Relaxed crystal structures

BeClF (Pna21), relaxed in r2SCAN:
{"group": "Pna2_1", "cell": {"a": 5.981, "b": 7.249, "c": 4.745}, "sites": [["Be", "4a", 0.0489, 0.1097, 0], ["Cl", "4a", 0.1212, 0.6558, 0.4008], ["F", "4a", 0.0236, 0.0531, 0.3101]]}

PbBrF (P4/nmm), relaxed in r2SCAN:
{"group": "P4/nmm", "origin": 2, "cell": {"a": 4.178, "c": 7.746}, "sites": [["Pb", "2c", 0.25, 0.25, 0.1886], ["Br", "2c", 0.25, 0.25, 0.6535], ["F", "2a", 0.75, 0.25, 0]]}

CdClF (P4/nmm), relaxed in r2SCAN:
{"group": "P4/nmm", "origin": 2, "cell": {"a": 3.65, "c": 7.758}, "sites": [["Cd", "2c", 0.25, 0.25, 0.1816], ["Cl", "2c", 0.25, 0.25, 0.6685], ["F", "2a", 0.75, 0.25, 0]]}

CdClF (R-3m), relaxed in r2SCAN:
{"group": "R-3m", "cell": {"a": 3.694, "c": 29.242}, "sites": [["Cd", "3a", 0, 0, 0], ["Cd", "3b", 0, 0, 0.5], ["Cl", "6c", 0, 0, 0.385], ["F", "6c", 0, 0, 0.1376]]}

CdClF (Imma), relaxed in r2SCAN:
{"group": "Imma", "cell": {"a": 4.297, "b": 5.311, "c": 11.229}, "sites": [["Cd", "4e", 0, 0.25, 0.1242], ["Cl", "4e", 0, 0.25, 0.8966], ["F", "4e", 0, 0.25, 0.3256]]}

CdClF (Pmn21), relaxed in r2SCAN:
{"group": "Pmn2_1", "cell": {"a": 3.787, "b": 5.121, "c": 5.76}, "sites": [["Cd", "2a", 0, 0.1804, 0], ["Cl", "2a", 0, 0.6451, 0.787], ["F", "2a", 0, 0.8885, 0.2974]]}

CdClF (P213), relaxed in BEEF-vdW:
{"group": "P2_13", "cell": {"a": 6.118}, "sites": [["Cd", "4a", 0.0487, 0.0487, 0.0487], ["Cl", "4a", 0.3251, 0.3251, 0.3251], ["F", "4a", 0.6593, 0.6593, 0.6593]]}

PbBrF (C2/m), relaxed in r2SCAN:
{"group": "C2/m", "cell": {"a": 11.413, "b": 4.391, "c": 6.593, "beta": 107.9}, "sites": [["Pb", "4i", 0.3337, 0, 0.255], ["Br", "4i", 0.1002, 0, 0.3279], ["F", "4i", 0.2316, 0, 0.8854]]}

CdClF (P31m), relaxed in r2SCAN:
{"group": "P31m", "cell": {"a": 6.272, "c": 4.953}, "sites": [["Cd", "1a", 0, 0, 0], ["Cd", "2b", "1/3", "2/3", 0.3734], ["F", "3c", 0.3279, 0, 0.2027], ["Cl", "3c", 0.6567, 0, 0.7016]]}

CdClF (P213), relaxed in r2SCAN:
{"group": "P2_13", "cell": {"a": 5.983}, "sites": [["Cd", "4a", 0.0507, 0.0507, 0.0507], ["Cl", "4a", 0.3267, 0.3267, 0.3267], ["F", "4a", 0.6599, 0.6599, 0.6599]]}

CdBrF (Imma), relaxed in r2SCAN:
{"group": "Imma", "cell": {"a": 4.294, "b": 5.637, "c": 11.451}, "sites": [["Cd", "4e", 0, 0.25, 0.1249], ["Br", "4e", 0, 0.25, 0.8925], ["F", "4e", 0, 0.25, 0.3228]]}
